Relaxed structures from a DFT study of a single Ru adatom on one layer of pseudomorphic Ag on Ru(0001)

They can include metastable forms and reference structures, such as a clean host or a free molecule. Learned potentials proposed many of the starting structures, and made any amorphous part.

A clean slab (Ag16Ru48), relaxed in r2SCAN+rVV10 with the first 32 atoms held:
64
Lattice="10.7864 0 0 5.3932 9.3413 0 0 0 21.9" pbc="T T F"
Ru 0 0 2
Ru 2.697 0 2
Ru 5.393 0 2
Ru 8.09 0 2
Ru 1.348 2.335 2
Ru 4.045 2.335 2
Ru 6.742 2.335 2
Ru 9.438 2.335 2
Ru 2.697 4.671 2
Ru 5.393 4.671 2
Ru 8.09 4.671 2
Ru 10.786 4.671 2
Ru 4.045 7.006 2
Ru 6.742 7.006 2
Ru 9.438 7.006 2
Ru 12.135 7.006 2
Ru 2.697 1.557 4.127
Ru 5.393 1.557 4.127
Ru 8.09 1.557 4.127
Ru 10.786 1.557 4.127
Ru 4.045 3.892 4.127
Ru 6.742 3.892 4.127
Ru 9.438 3.892 4.127
Ru 12.135 3.892 4.127
Ru 5.393 6.228 4.127
Ru 8.09 6.228 4.127
Ru 10.786 6.228 4.127
Ru 13.483 6.228 4.127
Ru 6.742 8.563 4.127
Ru 9.438 8.563 4.127
Ru 12.135 8.563 4.127
Ru 14.831 8.563 4.127
Ru 0 0 6.168
Ru 2.697 0 6.168
Ru 5.393 0 6.168
Ru 8.09 0 6.168
Ru 1.348 2.335 6.168
Ru 4.045 2.335 6.168
Ru 6.742 2.335 6.168
Ru 9.438 2.335 6.168
Ru 2.697 4.671 6.168
Ru 5.393 4.671 6.168
Ru 8.09 4.671 6.168
Ru 10.786 4.671 6.168
Ru 4.045 7.006 6.168
Ru 6.742 7.006 6.168
Ru 9.438 7.006 6.168
Ru 12.135 7.006 6.168
Ag 2.697 1.557 8.608
Ag 5.393 1.557 8.608
Ag 8.09 1.557 8.608
Ag 10.786 1.557 8.608
Ag 4.045 3.892 8.608
Ag 6.742 3.892 8.608
Ag 9.438 3.892 8.608
Ag 12.135 3.892 8.608
Ag 5.393 6.228 8.608
Ag 8.09 6.228 8.608
Ag 10.786 6.228 8.608
Ag 13.483 6.228 8.608
Ag 6.742 8.563 8.608
Ag 9.438 8.563 8.608
Ag 12.135 8.563 8.608
Ag 14.831 8.563 8.608

A clean slab (Ag16Ru48), relaxed in PBEsol with the first 32 atoms held:
64
Lattice="10.7644 0 0 5.3822 9.3222 0 0 0 21.8553" pbc="T T F"
Ru 0 0 1.996
Ru 2.691 0 1.996
Ru 5.382 0 1.996
Ru 8.073 0 1.996
Ru 1.345 2.33 1.996
Ru 4.037 2.33 1.996
Ru 6.728 2.33 1.996
Ru 9.419 2.33 1.996
Ru 2.691 4.661 1.996
Ru 5.382 4.661 1.996
Ru 8.073 4.661 1.996
Ru 10.764 4.661 1.996
Ru 4.037 6.992 1.996
Ru 6.728 6.992 1.996
Ru 9.419 6.992 1.996
Ru 12.11 6.992 1.996
Ru 2.691 1.554 4.118
Ru 5.382 1.554 4.118
Ru 8.073 1.554 4.118
Ru 10.764 1.554 4.118
Ru 4.037 3.884 4.118
Ru 6.728 3.884 4.118
Ru 9.419 3.884 4.118
Ru 12.11 3.884 4.118
Ru 5.382 6.215 4.118
Ru 8.073 6.215 4.118
Ru 10.764 6.215 4.118
Ru 13.456 6.215 4.118
Ru 6.728 8.545 4.118
Ru 9.419 8.545 4.118
Ru 12.11 8.545 4.118
Ru 14.801 8.545 4.118
Ru 0 0 6.157
Ru 2.691 0 6.157
Ru 5.382 0 6.157
Ru 8.073 0 6.157
Ru 1.345 2.33 6.157
Ru 4.037 2.33 6.157
Ru 6.728 2.33 6.157
Ru 9.419 2.33 6.157
Ru 2.691 4.661 6.157
Ru 5.382 4.661 6.157
Ru 8.073 4.661 6.157
Ru 10.764 4.661 6.157
Ru 4.037 6.992 6.157
Ru 6.728 6.992 6.157
Ru 9.419 6.992 6.157
Ru 12.11 6.992 6.157
Ag 2.691 1.554 8.569
Ag 5.382 1.554 8.569
Ag 8.073 1.554 8.569
Ag 10.764 1.554 8.569
Ag 4.037 3.884 8.569
Ag 6.728 3.884 8.569
Ag 9.419 3.884 8.569
Ag 12.11 3.884 8.569
Ag 5.382 6.215 8.569
Ag 8.073 6.215 8.569
Ag 10.764 6.215 8.569
Ag 13.456 6.215 8.569
Ag 6.728 8.545 8.569
Ag 9.419 8.545 8.569
Ag 12.11 8.545 8.569
Ag 14.801 8.545 8.569

A clean slab (Ag16Ru48), relaxed in RPBE with the first 32 atoms held:
64
Lattice="10.9376 0 0 5.4688 9.4723 0 0 0 22.207" pbc="T T F"
Ru 0 0 2.028
Ru 2.734 0 2.028
Ru 5.469 0 2.028
Ru 8.203 0 2.028
Ru 1.367 2.368 2.028
Ru 4.102 2.368 2.028
Ru 6.836 2.368 2.028
Ru 9.57 2.368 2.028
Ru 2.734 4.736 2.028
Ru 5.469 4.736 2.028
Ru 8.203 4.736 2.028
Ru 10.938 4.736 2.028
Ru 4.102 7.104 2.028
Ru 6.836 7.104 2.028
Ru 9.57 7.104 2.028
Ru 12.305 7.104 2.028
Ru 2.734 1.579 4.184
Ru 5.469 1.579 4.184
Ru 8.203 1.579 4.184
Ru 10.938 1.579 4.184
Ru 4.102 3.947 4.184
Ru 6.836 3.947 4.184
Ru 9.57 3.947 4.184
Ru 12.305 3.947 4.184
Ru 5.469 6.315 4.184
Ru 8.203 6.315 4.184
Ru 10.938 6.315 4.184
Ru 13.672 6.315 4.184
Ru 6.836 8.683 4.184
Ru 9.57 8.683 4.184
Ru 12.305 8.683 4.184
Ru 15.039 8.683 4.184
Ru 0 0 6.25
Ru 2.734 0 6.25
Ru 5.469 0 6.25
Ru 8.203 0 6.25
Ru 1.367 2.368 6.25
Ru 4.102 2.368 6.25
Ru 6.836 2.368 6.25
Ru 9.57 2.368 6.25
Ru 2.734 4.736 6.25
Ru 5.469 4.736 6.25
Ru 8.203 4.736 6.25
Ru 10.938 4.736 6.25
Ru 4.102 7.104 6.25
Ru 6.836 7.104 6.25
Ru 9.57 7.104 6.25
Ru 12.305 7.104 6.25
Ag 2.734 1.579 8.758
Ag 5.469 1.579 8.758
Ag 8.203 1.579 8.758
Ag 10.938 1.579 8.758
Ag 4.102 3.947 8.758
Ag 6.836 3.947 8.758
Ag 9.57 3.947 8.758
Ag 12.305 3.947 8.758
Ag 5.469 6.315 8.758
Ag 8.203 6.315 8.758
Ag 10.938 6.315 8.758
Ag 13.672 6.315 8.758
Ag 6.836 8.683 8.758
Ag 9.57 8.683 8.758
Ag 12.305 8.683 8.758
Ag 15.039 8.683 8.758
